Relaxed surfaces of Co2O3 (R-3c)

Miller indices refer to the conventional cell with roughly a = 4.8 Å, c = 13.0 Å. A slab's termination, or an adsorbate's site, needn't be the most stable one. Unless it was free, the lattice is the bulk crystal's, which may come from another functional.

A (01-12) slab (24 Co and 36 O atoms), relaxed in r2SCAN+U:
60
Lattice="4.7668 5.1158 0 -4.7668 5.1158 0 0 0 23.0872" pbc="T T F"
O 0.708 3.385 7.04
O -3.102 5.945 7.041
O 1.662 5.941 7.037
O 0.713 8.499 7.039
Co -2.469 4.228 7.449
Co 2.298 4.226 7.448
Co 0.076 6.783 7.447
Co 0.077 1.667 7.452
O -1.457 2.726 8.027
O -0.938 5.284 8.025
O 3.831 5.282 8.026
O -1.455 7.842 8.023
Co -0.017 3.791 8.729
Co -2.375 6.349 8.73
Co 2.39 6.346 8.727
Co -0.016 8.903 8.728
O 0.729 2.065 9.128
O -3.119 4.623 9.125
O 1.647 4.624 9.123
O 0.725 7.178 9.125
O -0.731 3.74 10.501
O -1.66 6.298 10.501
O 3.106 6.298 10.499
O -0.732 8.854 10.499
Co -0.012 2.003 10.878
Co -2.38 4.563 10.875
Co 2.385 4.562 10.874
Co -0.011 7.119 10.876
O -3.834 5.623 11.549
O 0.934 5.624 11.55
O 1.44 8.183 11.549
O 1.439 3.067 11.552
Co -0.014 4.131 12.224
Co -2.38 6.687 12.223
Co 2.386 6.687 12.222
Co -0.014 9.245 12.221
O -0.733 2.393 12.6
O -1.663 4.951 12.598
O 3.103 4.951 12.596
O -0.732 7.509 12.597
O 0.724 4.069 13.976
O -3.118 6.625 13.975
O 1.647 6.624 13.973
O 0.724 9.184 13.972
Co -0.015 2.342 14.371
Co -2.377 4.9 14.37
Co 2.388 4.899 14.368
Co -0.017 7.458 14.368
O -1.457 3.405 15.074
O -0.938 5.965 15.073
O 3.83 5.964 15.072
O -1.457 8.521 15.071
Co 2.298 7.02 15.648
Co 0.074 9.58 15.648
Co 0.072 4.463 15.652
Co -2.468 7.02 15.651
O 0.713 2.749 16.062
O -3.107 5.305 16.06
O 1.659 5.303 16.057
O 0.713 7.864 16.058

A (01-12) slab (24 Co and 36 O atoms, net moment 32 μB), relaxed in r2SCAN+U:
60
Lattice="4.7668 5.1158 0 -4.7668 5.1158 0 0 0 23.0872" pbc="T T F"
O 0.658 3.443 6.902
O -3.052 6.004 6.9
O 1.716 5.999 6.9
O 0.66 8.558 6.899
Co 0.119 1.573 7.324
Co -2.512 4.132 7.322
Co 2.255 4.133 7.322
Co 0.12 6.69 7.322
O -1.431 2.66 7.998
O -0.962 5.219 7.997
O 3.806 5.218 7.999
O -1.431 7.777 7.996
Co -0.01 3.757 8.712
Co -2.383 6.316 8.712
Co 2.383 6.314 8.712
Co -0.009 8.872 8.712
O 0.758 2.075 9.159
O -3.15 4.633 9.158
O 1.615 4.632 9.158
O 0.758 7.19 9.158
O -0.739 3.722 10.474
O -1.655 6.28 10.475
O 3.112 6.279 10.474
O -0.738 8.837 10.474
Co 0 2.005 10.876
Co -2.394 4.563 10.876
Co 2.373 4.562 10.876
Co 0 7.12 10.876
O 1.438 3.066 11.549
O -3.831 5.624 11.55
O 0.936 5.624 11.549
O 1.438 8.182 11.549
Co 0 4.128 12.222
Co -2.394 6.686 12.223
Co 2.373 6.686 12.222
Co 0 9.244 12.223
O -0.739 2.411 12.624
O -1.655 4.968 12.624
O 3.111 4.968 12.624
O -0.739 7.526 12.624
O 0.757 4.058 13.94
O -3.151 6.615 13.941
O 1.615 6.615 13.94
O 0.757 9.174 13.94
Co -0.01 2.375 14.386
Co -2.384 4.932 14.386
Co 2.383 4.933 14.386
Co -0.01 7.491 14.386
O -1.431 3.471 15.101
O -0.962 6.029 15.101
O 3.804 6.03 15.1
O -1.432 8.588 15.101
Co 0.119 4.555 15.776
Co -2.512 7.113 15.776
Co 2.253 7.114 15.777
Co 0.119 9.676 15.775
O 0.658 2.688 16.198
O -3.052 5.246 16.199
O 1.715 5.247 16.196
O 0.658 7.805 16.198

A (01-12) slab with H2O added as an adsorbate (24 Co, 2 H and 37 O atoms, net moment 16 μB), relaxed in r2SCAN+U with the first 20 atoms held:
63
Lattice="4.7668 5.1158 0 -4.7668 5.1158 0 0 0 23.0872" pbc="T T F"
O 0.72 3.317 5.725
O -3.113 5.875 5.723
O 1.655 5.875 5.724
O 0.721 8.432 5.724
Co 2.332 4.126 6.05
Co 0.042 1.567 6.051
Co -2.435 4.126 6.052
Co 0.042 6.684 6.05
O -1.454 2.645 6.676
O -0.94 5.203 6.675
O 3.828 5.203 6.677
O -1.453 7.761 6.675
Co 0.017 3.723 7.446
Co -2.409 6.281 7.445
Co 2.357 6.28 7.446
Co 0.016 8.839 7.446
O 0.744 2.041 7.914
O -3.137 4.599 7.913
O 1.63 4.599 7.914
O 0.743 7.157 7.914
O -0.733 3.722 9.217
O -1.658 6.28 9.204
O 3.11 6.278 9.205
O -0.739 8.838 9.206
Co -0.001 2.003 9.627
Co -2.397 4.56 9.62
Co 2.37 4.56 9.629
Co -0.001 7.12 9.625
O 1.431 3.071 10.312
O -3.831 5.623 10.289
O 0.93 5.621 10.3
O 1.436 8.18 10.291
Co -0.018 4.135 10.978
Co -2.397 6.684 10.957
Co 2.37 6.684 10.96
Co 0.003 9.243 10.962
O -0.743 2.405 11.372
O -1.665 4.964 11.363
O 3.115 4.968 11.376
O -0.736 7.524 11.369
O 0.744 4.088 12.726
O -3.143 6.622 12.666
O 1.641 6.643 12.67
O 0.752 9.198 12.674
Co 0.008 2.365 13.129
Co -2.4 4.95 13.121
Co 2.38 4.968 13.145
Co 0.03 7.517 13.127
O -0.919 6.018 13.827
O -1.435 3.466 13.853
O 3.834 6.021 13.909
O -1.447 8.593 13.884
Co 0.048 4.504 14.47
Co -2.405 7.109 14.503
Co 2.34 7.096 14.552
Co 0.048 9.646 14.557
O 0.711 2.773 14.838
O -3.047 5.347 14.907
O 1.636 5.315 14.852
O 0.701 7.897 14.885
H -1.798 4.945 15.87
O -0.861 4.754 16.216
H -0.529 5.577 16.596

A (01-12) slab with H2O added as an adsorbate (24 Co, 2 H and 37 O atoms, net moment 18 μB), relaxed in r2SCAN+U with the first 20 atoms held:
63
Lattice="4.7668 5.1158 0 -4.7668 5.1158 0 0 0 23.0872" pbc="T T F"
O 0.72 3.317 5.725
O -3.113 5.875 5.723
O 1.655 5.875 5.724
O 0.721 8.432 5.724
Co 2.332 4.126 6.05
Co 0.042 1.567 6.051
Co -2.435 4.126 6.052
Co 0.042 6.684 6.05
O -1.454 2.645 6.676
O -0.94 5.203 6.675
O 3.828 5.203 6.677
O -1.453 7.761 6.675
Co 0.017 3.723 7.446
Co -2.409 6.281 7.445
Co 2.357 6.28 7.446
Co 0.016 8.839 7.446
O 0.744 2.041 7.914
O -3.137 4.599 7.913
O 1.63 4.599 7.914
O 0.743 7.157 7.914
O -0.735 3.722 9.21
O -1.655 6.278 9.204
O 3.11 6.279 9.207
O -0.74 8.837 9.206
Co 0 2.005 9.627
Co -2.394 4.559 9.622
Co 2.37 4.561 9.627
Co 0 7.118 9.624
O 1.436 3.067 10.301
O -3.83 5.622 10.289
O 0.935 5.624 10.298
O 1.436 8.181 10.291
Co -0.004 4.13 10.972
Co -2.395 6.683 10.957
Co 2.372 6.688 10.962
Co 0.002 9.244 10.96
O -0.738 2.412 11.378
O -1.657 4.967 11.369
O 3.111 4.969 11.383
O -0.738 7.526 11.374
O 0.732 4.099 12.704
O -3.145 6.626 12.661
O 1.631 6.643 12.675
O 0.754 9.198 12.668
Co 0.023 2.4 13.142
Co -2.39 4.952 13.123
Co 2.357 4.963 13.14
Co 0.015 7.519 13.127
O -1.44 3.472 13.873
O 3.838 6.03 13.898
O -0.955 6.053 13.869
O -1.455 8.601 13.897
Co -2.416 7.09 14.501
Co 2.368 7.131 14.52
Co 0.038 9.656 14.526
Co 0.108 4.56 14.629
O 0.758 2.733 14.862
O -3.077 5.332 14.882
O 1.666 5.418 14.927
O 0.726 7.926 14.862
H -1.953 4.857 15.966
O -1.075 4.598 16.39
H -0.838 5.298 17.006

A (01-12) slab with H2O added as an adsorbate (24 Co, 2 H and 37 O atoms, net moment 18 μB), relaxed in r2SCAN+U with the first 20 atoms held:
63
Lattice="4.7668 5.1158 0 -4.7668 5.1158 0 0 0 23.0872" pbc="T T F"
O 0.72 3.317 5.725
O -3.113 5.875 5.723
O 1.655 5.875 5.724
O 0.721 8.432 5.724
Co 2.332 4.126 6.05
Co 0.042 1.567 6.051
Co -2.435 4.126 6.052
Co 0.042 6.684 6.05
O -1.454 2.645 6.676
O -0.94 5.203 6.675
O 3.828 5.203 6.677
O -1.453 7.761 6.675
Co 0.017 3.723 7.446
Co -2.409 6.281 7.445
Co 2.357 6.28 7.446
Co 0.016 8.839 7.446
O 0.744 2.041 7.914
O -3.137 4.599 7.913
O 1.63 4.599 7.914
O 0.743 7.157 7.914
O -0.739 3.719 9.206
O -1.657 6.279 9.209
O 3.106 6.281 9.208
O -0.738 8.838 9.208
Co 0 2 9.624
Co -2.395 4.558 9.622
Co 2.372 4.567 9.63
Co 0.002 7.118 9.626
O 1.439 3.063 10.292
O -3.83 5.622 10.294
O 0.936 5.626 10.304
O 1.433 8.185 10.297
Co 0.005 4.122 10.962
Co -2.395 6.684 10.966
Co 2.374 6.694 10.975
Co -0.005 9.247 10.96
O -0.732 2.404 11.372
O -1.65 4.97 11.375
O 3.11 4.977 11.377
O -0.73 7.517 11.369
O 0.757 4.077 12.655
O -3.14 6.609 12.695
O 1.676 6.699 12.718
O 0.745 9.202 12.674
Co 0.006 2.379 13.136
Co -2.385 4.925 13.105
Co 2.342 5.002 13.145
Co 0.025 7.501 13.124
O -1.424 3.469 13.832
O -1.502 8.595 13.824
O -0.939 6.01 13.887
O 3.833 5.997 13.904
Co 0.037 4.514 14.513
Co -2.399 7.116 14.514
Co -0.043 9.584 14.494
Co 2.367 7.124 14.834
O 0.727 2.783 14.87
O 1.603 5.333 14.85
O 0.592 7.92 14.899
O -3.126 5.298 14.973
H -2.651 4.729 15.603
H -0.765 2.573 16.37
O -1.731 2.662 16.394

A (01-12) slab with H2O added as an adsorbate (24 Co, 2 H and 37 O atoms, net moment 14 μB), relaxed in r2SCAN+U with the first 20 atoms held:
63
Lattice="4.7668 5.1158 0 -4.7668 5.1158 0 0 0 23.0872" pbc="T T F"
O 0.72 3.317 5.725
O -3.113 5.875 5.723
O 1.655 5.875 5.724
O 0.721 8.432 5.724
Co 2.332 4.126 6.05
Co 0.042 1.567 6.051
Co -2.435 4.126 6.052
Co 0.042 6.684 6.05
O -1.454 2.645 6.676
O -0.94 5.203 6.675
O 3.828 5.203 6.677
O -1.453 7.761 6.675
Co 0.017 3.723 7.446
Co -2.409 6.281 7.445
Co 2.357 6.28 7.446
Co 0.016 8.839 7.446
O 0.744 2.041 7.914
O -3.137 4.599 7.913
O 1.63 4.599 7.914
O 0.743 7.157 7.914
O -0.737 3.72 9.205
O -1.657 6.278 9.208
O 3.105 6.282 9.214
O -0.738 8.837 9.204
Co 0.002 2.001 9.624
Co -2.394 4.557 9.622
Co 2.372 4.565 9.629
Co 0.002 7.116 9.626
O 1.44 3.062 10.291
O -3.83 5.621 10.292
O 0.94 5.627 10.31
O 1.436 8.182 10.298
Co 0.007 4.121 10.962
Co -2.396 6.683 10.966
Co 2.382 6.692 10.976
Co -0.005 9.246 10.955
O -0.727 2.4 11.37
O -1.649 4.969 11.376
O 3.113 4.971 11.37
O -0.739 7.518 11.363
O 0.754 4.07 12.66
O -3.131 6.61 12.7
O 1.654 6.68 12.73
O 0.737 9.208 12.668
Co 0.016 2.383 13.133
Co -2.384 4.924 13.106
Co 2.349 4.971 13.135
Co 0.003 7.506 13.122
O -1.44 3.447 13.814
O -1.486 8.592 13.843
O -0.933 6.003 13.899
O 3.817 6.022 13.897
Co 0.052 4.521 14.538
Co -2.404 7.111 14.533
Co 2.326 7.122 14.539
Co -0.022 9.59 14.506
O 1.636 5.346 14.83
O 0.66 7.895 14.843
O 0.716 2.782 14.872
O -3.108 5.262 14.986
H -2.634 4.65 15.582
O -1.894 2.488 16.208
H -0.951 2.275 16.259

A (01-12) slab with H2O added as an adsorbate (24 Co, 2 H and 37 O atoms, net moment 16 μB), relaxed in r2SCAN+U with the first 20 atoms held:
63
Lattice="4.7668 5.1158 0 -4.7668 5.1158 0 0 0 23.0872" pbc="T T F"
O 0.72 3.317 5.725
O -3.113 5.875 5.723
O 1.655 5.875 5.724
O 0.721 8.432 5.724
Co 2.332 4.126 6.05
Co 0.042 1.567 6.051
Co -2.435 4.126 6.052
Co 0.042 6.684 6.05
O -1.454 2.645 6.676
O -0.94 5.203 6.675
O 3.828 5.203 6.677
O -1.453 7.761 6.675
Co 0.017 3.723 7.446
Co -2.409 6.281 7.445
Co 2.357 6.28 7.446
Co 0.016 8.839 7.446
O 0.744 2.041 7.914
O -3.137 4.599 7.913
O 1.63 4.599 7.914
O 0.743 7.157 7.914
O -0.739 3.722 9.205
O -1.658 6.279 9.21
O 3.106 6.282 9.216
O -0.738 8.836 9.203
Co 0.003 2.001 9.623
Co -2.396 4.56 9.624
Co 2.372 4.563 9.627
Co 0.002 7.117 9.627
O 1.439 3.063 10.292
O -3.83 5.621 10.297
O 0.941 5.629 10.312
O 1.439 8.181 10.298
Co 0.005 4.121 10.961
Co -2.398 6.685 10.973
Co 2.388 6.693 10.973
Co -0.002 9.243 10.957
O -0.721 2.397 11.363
O -1.655 4.971 11.38
O 3.117 4.969 11.369
O -0.738 7.519 11.364
O 0.756 4.073 12.657
O -3.124 6.625 12.714
O 1.657 6.68 12.735
O 0.734 9.208 12.67
Co 0.021 2.382 13.136
Co -2.398 4.934 13.113
Co 2.373 4.957 13.123
Co -0.004 7.503 13.127
O -1.464 3.431 13.796
O -1.454 8.598 13.849
O -0.939 5.979 13.888
O 3.831 6.018 13.881
Co 0.046 4.53 14.489
Co 2.345 7.068 14.529
Co -0.012 9.565 14.524
Co -2.413 7.123 14.6
O 1.674 5.336 14.84
O 0.657 2.824 14.897
O 0.658 7.837 14.852
O -3.128 5.244 15.017
H -2.649 4.639 15.605
H -0.885 2.377 16.054
O -1.857 2.352 16.155

A (01-12) slab with H2O added as an adsorbate (24 Co, 2 H and 37 O atoms, net moment 14 μB), relaxed in r2SCAN+U with the first 20 atoms held:
63
Lattice="4.7668 5.1158 0 -4.7668 5.1158 0 0 0 23.0872" pbc="T T F"
O 0.72 3.317 5.725
O -3.113 5.875 5.723
O 1.655 5.875 5.724
O 0.721 8.432 5.724
Co 2.332 4.126 6.05
Co 0.042 1.567 6.051
Co -2.435 4.126 6.052
Co 0.042 6.684 6.05
O -1.454 2.645 6.676
O -0.94 5.203 6.675
O 3.828 5.203 6.677
O -1.453 7.761 6.675
Co 0.017 3.723 7.446
Co -2.409 6.281 7.445
Co 2.357 6.28 7.446
Co 0.016 8.839 7.446
O 0.744 2.041 7.914
O -3.137 4.599 7.913
O 1.63 4.599 7.914
O 0.743 7.157 7.914
O -0.733 3.724 9.219
O -1.656 6.279 9.204
O 3.112 6.278 9.205
O -0.74 8.837 9.206
Co 0 2.005 9.629
Co -2.396 4.56 9.622
Co 2.369 4.56 9.628
Co 0 7.119 9.624
O 1.431 3.071 10.311
O -3.832 5.622 10.29
O 0.932 5.623 10.299
O 1.437 8.18 10.29
Co -0.013 4.132 10.976
Co -2.396 6.683 10.957
Co 2.373 6.683 10.957
Co 0.001 9.242 10.959
O -0.741 2.406 11.374
O -1.662 4.963 11.364
O 3.112 4.963 11.373
O -0.738 7.524 11.369
O 0.727 4.11 12.738
O -3.139 6.629 12.664
O 1.639 6.642 12.668
O 0.752 9.193 12.673
Co 0.016 2.378 13.134
Co -2.395 4.95 13.12
Co 2.374 4.964 13.142
Co 0.021 7.509 13.122
O -0.935 6.017 13.828
O -1.442 3.462 13.862
O 3.851 6.016 13.9
O -1.445 8.593 13.89
Co 0.046 4.519 14.468
Co -2.414 7.112 14.497
Co 2.342 7.094 14.523
Co 0.055 9.645 14.532
O 0.749 2.786 14.83
O -3.064 5.341 14.888
O 1.669 5.354 14.86
O 0.707 7.896 14.875
H -1.726 4.952 15.938
O -0.786 4.778 16.23
H -0.439 5.61 16.578

A (01-12) slab with NH3 added as an adsorbate (24 Co, 3 H, 1 N and 36 O atoms, net moment 16 μB), relaxed in r2SCAN+U with the first 20 atoms held:
64
Lattice="4.7668 5.1158 0 -4.7668 5.1158 0 0 0 23.0872" pbc="T T F"
O 0.72 3.317 5.725
O -3.113 5.875 5.723
O 1.655 5.875 5.724
O 0.721 8.432 5.724
Co 2.332 4.126 6.05
Co 0.042 1.567 6.051
Co -2.435 4.126 6.052
Co 0.042 6.684 6.05
O -1.454 2.645 6.676
O -0.94 5.203 6.675
O 3.828 5.203 6.677
O -1.453 7.761 6.675
Co 0.017 3.723 7.446
Co -2.409 6.281 7.445
Co 2.357 6.28 7.446
Co 0.016 8.839 7.446
O 0.744 2.041 7.914
O -3.137 4.599 7.913
O 1.63 4.599 7.914
O 0.743 7.157 7.914
O -0.735 3.722 9.217
O -1.657 6.281 9.207
O 3.111 6.278 9.202
O -0.738 8.836 9.206
Co -0.001 2.003 9.627
Co -2.397 4.559 9.622
Co 2.371 4.559 9.626
Co 0 7.119 9.625
O 1.431 3.069 10.308
O -3.829 5.624 10.291
O 0.933 5.62 10.296
O 1.436 8.181 10.294
Co -0.01 4.126 10.974
Co -2.396 6.686 10.962
Co 2.372 6.682 10.956
Co 0.004 9.245 10.964
O -0.741 2.403 11.377
O -1.659 4.966 11.37
O 3.112 4.965 11.366
O -0.734 7.526 11.372
O 0.722 4.086 12.715
O -3.137 6.619 12.682
O 1.633 6.634 12.661
O 0.749 9.219 12.685
Co 0.013 2.371 13.143
Co -2.38 4.947 13.11
Co 2.367 4.95 13.121
Co 0.033 7.516 13.126
O -0.912 6.018 13.835
O -1.423 3.468 13.866
O 3.811 6.027 13.896
O -1.463 8.579 13.853
Co 0.056 4.512 14.526
Co -2.372 7.124 14.499
Co 2.334 7.065 14.528
Co 0.022 9.614 14.581
O 0.738 2.776 14.853
O 1.675 5.3 14.855
O 0.741 7.848 14.89
O -3.034 5.363 14.989
H -2.343 4.955 15.591
N -0.682 4.748 16.211
H -0.318 5.634 16.555
H -0.298 4.014 16.801

A (01-12) slab with NH3 added as an adsorbate (24 Co, 3 H, 1 N and 36 O atoms, net moment 18 μB), relaxed in r2SCAN+U with the first 20 atoms held:
64
Lattice="4.7668 5.1158 0 -4.7668 5.1158 0 0 0 23.0872" pbc="T T F"
O 0.72 3.317 5.725
O -3.113 5.875 5.723
O 1.655 5.875 5.724
O 0.721 8.432 5.724
Co 2.332 4.126 6.05
Co 0.042 1.567 6.051
Co -2.435 4.126 6.052
Co 0.042 6.684 6.05
O -1.454 2.645 6.676
O -0.94 5.203 6.675
O 3.828 5.203 6.677
O -1.453 7.761 6.675
Co 0.017 3.723 7.446
Co -2.409 6.281 7.445
Co 2.357 6.28 7.446
Co 0.016 8.839 7.446
O 0.744 2.041 7.914
O -3.137 4.599 7.913
O 1.63 4.599 7.914
O 0.743 7.157 7.914
O -0.734 3.723 9.211
O -1.655 6.278 9.204
O 3.111 6.279 9.207
O -0.74 8.836 9.206
Co 0 2.005 9.628
Co -2.393 4.56 9.623
Co 2.37 4.56 9.627
Co -0.001 7.117 9.624
O 1.436 3.067 10.301
O -3.83 5.622 10.288
O 0.935 5.624 10.296
O 1.436 8.181 10.29
Co -0.003 4.131 10.971
Co -2.396 6.684 10.958
Co 2.372 6.688 10.961
Co 0.003 9.243 10.96
O -0.738 2.414 11.38
O -1.656 4.968 11.371
O 3.11 4.968 11.381
O -0.74 7.526 11.376
O 0.727 4.104 12.706
O -3.148 6.631 12.66
O 1.627 6.64 12.671
O 0.754 9.194 12.666
Co 0.022 2.406 13.145
Co -2.393 4.955 13.127
Co 2.358 4.96 13.136
Co 0.011 7.518 13.129
O -1.442 3.478 13.882
O 3.839 6.034 13.889
O -0.961 6.054 13.874
O -1.454 8.599 13.899
Co -2.425 7.089 14.503
Co 2.368 7.135 14.5
Co 0.038 9.663 14.517
Co 0.122 4.576 14.64
O 0.751 2.737 14.877
O -3.094 5.339 14.872
O 1.69 5.418 14.924
O 0.728 7.926 14.866
H -1.833 4.832 16.229
N -0.849 4.719 16.506
H -0.547 5.542 17.016
H -0.732 3.904 17.096

A (01-12) slab with NH3 added as an adsorbate (24 Co, 3 H, 1 N and 36 O atoms, net moment 18 μB), relaxed in r2SCAN+U with the first 20 atoms held:
64
Lattice="4.7668 5.1158 0 -4.7668 5.1158 0 0 0 23.0872" pbc="T T F"
O 0.72 3.317 5.725
O -3.113 5.875 5.723
O 1.655 5.875 5.724
O 0.721 8.432 5.724
Co 2.332 4.126 6.05
Co 0.042 1.567 6.051
Co -2.435 4.126 6.052
Co 0.042 6.684 6.05
O -1.454 2.645 6.676
O -0.94 5.203 6.675
O 3.828 5.203 6.677
O -1.453 7.761 6.675
Co 0.017 3.723 7.446
Co -2.409 6.281 7.445
Co 2.357 6.28 7.446
Co 0.016 8.839 7.446
O 0.744 2.041 7.914
O -3.137 4.599 7.913
O 1.63 4.599 7.914
O 0.743 7.157 7.914
O -0.736 3.723 9.21
O -1.657 6.278 9.205
O 3.108 6.279 9.208
O -0.743 8.836 9.205
Co -0.002 2.006 9.627
Co -2.396 4.56 9.623
Co 2.367 4.561 9.627
Co -0.003 7.118 9.624
O 1.432 3.068 10.303
O -3.834 5.622 10.288
O 0.932 5.624 10.297
O 1.432 8.183 10.292
Co -0.007 4.131 10.973
Co -2.399 6.684 10.958
Co 2.367 6.689 10.962
Co -0.004 9.244 10.956
O -0.742 2.413 11.378
O -1.66 4.968 11.372
O 3.104 4.969 11.381
O -0.743 7.528 11.377
O 0.72 4.1 12.71
O -3.152 6.629 12.66
O 1.618 6.642 12.673
O 0.74 9.209 12.663
Co 0.016 2.4 13.144
Co -2.399 4.952 13.126
Co 2.351 4.959 13.135
Co 0.005 7.522 13.133
O -1.447 3.471 13.88
O 3.831 6.023 13.881
O -0.962 6.053 13.878
O -1.466 8.597 13.898
Co -2.433 7.076 14.502
Co 2.365 7.128 14.504
Co 0.033 9.64 14.51
Co 0.116 4.568 14.646
O 0.744 2.727 14.878
O -3.093 5.324 14.889
O 1.682 5.418 14.928
O 0.728 7.926 14.88
H -1.863 4.78 16.17
N -0.894 4.651 16.5
H -0.811 3.803 17.046
H -0.632 5.437 17.086

A (01-12) slab with NH3 added as an adsorbate (24 Co, 3 H, 1 N and 36 O atoms, net moment 14 μB), relaxed in r2SCAN+U with the first 20 atoms held:
64
Lattice="4.7668 5.1158 0 -4.7668 5.1158 0 0 0 23.0872" pbc="T T F"
O 0.72 3.317 5.725
O -3.113 5.875 5.723
O 1.655 5.875 5.724
O 0.721 8.432 5.724
Co 2.332 4.126 6.05
Co 0.042 1.567 6.051
Co -2.435 4.126 6.052
Co 0.042 6.684 6.05
O -1.454 2.645 6.676
O -0.94 5.203 6.675
O 3.828 5.203 6.677
O -1.453 7.761 6.675
Co 0.017 3.723 7.446
Co -2.409 6.281 7.445
Co 2.357 6.28 7.446
Co 0.016 8.839 7.446
O 0.744 2.041 7.914
O -3.137 4.599 7.913
O 1.63 4.599 7.914
O 0.743 7.157 7.914
O -0.733 3.725 9.218
O -1.655 6.279 9.205
O 3.113 6.279 9.204
O -0.741 8.836 9.205
Co 0.001 2.006 9.629
Co -2.396 4.561 9.623
Co 2.369 4.561 9.627
Co 0.001 7.119 9.624
O 1.433 3.07 10.31
O -3.831 5.623 10.289
O 0.933 5.623 10.298
O 1.438 8.181 10.29
Co -0.01 4.132 10.977
Co -2.395 6.684 10.959
Co 2.373 6.684 10.957
Co 0.001 9.243 10.955
O -0.74 2.407 11.376
O -1.659 4.964 11.368
O 3.112 4.963 11.368
O -0.738 7.526 11.373
O 0.726 4.107 12.732
O -3.138 6.631 12.666
O 1.634 6.643 12.667
O 0.747 9.205 12.665
Co 0.018 2.381 13.137
Co -2.394 4.95 13.124
Co 2.375 4.96 13.134
Co 0.018 7.515 13.128
O -0.933 6.017 13.842
O -1.438 3.463 13.873
O 3.854 6.01 13.884
O -1.447 8.587 13.889
Co 0.061 4.525 14.482
Co -2.415 7.095 14.497
Co 2.352 7.09 14.51
Co 0.059 9.63 14.514
O 0.75 2.788 14.846
O -3.077 5.337 14.901
O 1.69 5.351 14.856
O 0.718 7.895 14.887
H -1.634 4.89 16.15
N -0.617 4.807 16.269
H -0.229 5.671 16.632
H -0.374 4.036 16.879

A (01-12) slab (24 Co and 36 O atoms, net moment 16 μB), relaxed in r2SCAN+U with the first 20 atoms held:
60
Lattice="4.7668 5.1158 0 -4.7668 5.1158 0 0 0 23.0872" pbc="T T F"
O 0.72 3.317 5.725
O -3.113 5.875 5.723
O 1.655 5.875 5.724
O 0.721 8.432 5.724
Co 2.332 4.126 6.05
Co 0.042 1.567 6.051
Co -2.435 4.126 6.052
Co 0.042 6.684 6.05
O -1.454 2.645 6.676
O -0.94 5.203 6.675
O 3.828 5.203 6.677
O -1.453 7.761 6.675
Co 0.017 3.723 7.446
Co -2.409 6.281 7.445
Co 2.357 6.28 7.446
Co 0.016 8.839 7.446
O 0.744 2.041 7.914
O -3.137 4.599 7.913
O 1.63 4.599 7.914
O 0.743 7.157 7.914
O -0.739 3.721 9.207
O -1.654 6.279 9.208
O 3.112 6.279 9.207
O -0.739 8.837 9.207
Co 0.001 2.004 9.625
Co -2.394 4.562 9.625
Co 2.372 4.562 9.626
Co 0.001 7.119 9.626
O 1.438 3.066 10.292
O -3.83 5.625 10.292
O 0.936 5.624 10.295
O 1.437 8.183 10.293
Co 0.001 4.127 10.961
Co -2.392 6.686 10.96
Co 2.372 6.688 10.961
Co 0 9.246 10.957
O -0.737 2.41 11.376
O -1.655 4.968 11.378
O 3.111 4.969 11.376
O -0.737 7.528 11.381
O 0.745 4.088 12.672
O -3.132 6.647 12.674
O 1.632 6.655 12.674
O 0.738 9.223 12.668
Co 0.02 2.402 13.138
Co -2.406 4.964 13.139
Co 2.359 4.963 13.136
Co 0.017 7.532 13.144
O -1.448 3.479 13.91
O -0.929 6.042 13.907
O 3.834 6.033 13.9
O -1.455 8.598 13.907
Co 0.047 4.557 14.534
Co -2.43 7.107 14.532
Co 2.343 7.114 14.537
Co 0.048 9.659 14.527
O 0.723 2.803 14.861
O -3.089 5.357 14.887
O 1.66 5.367 14.861
O 0.729 7.927 14.871
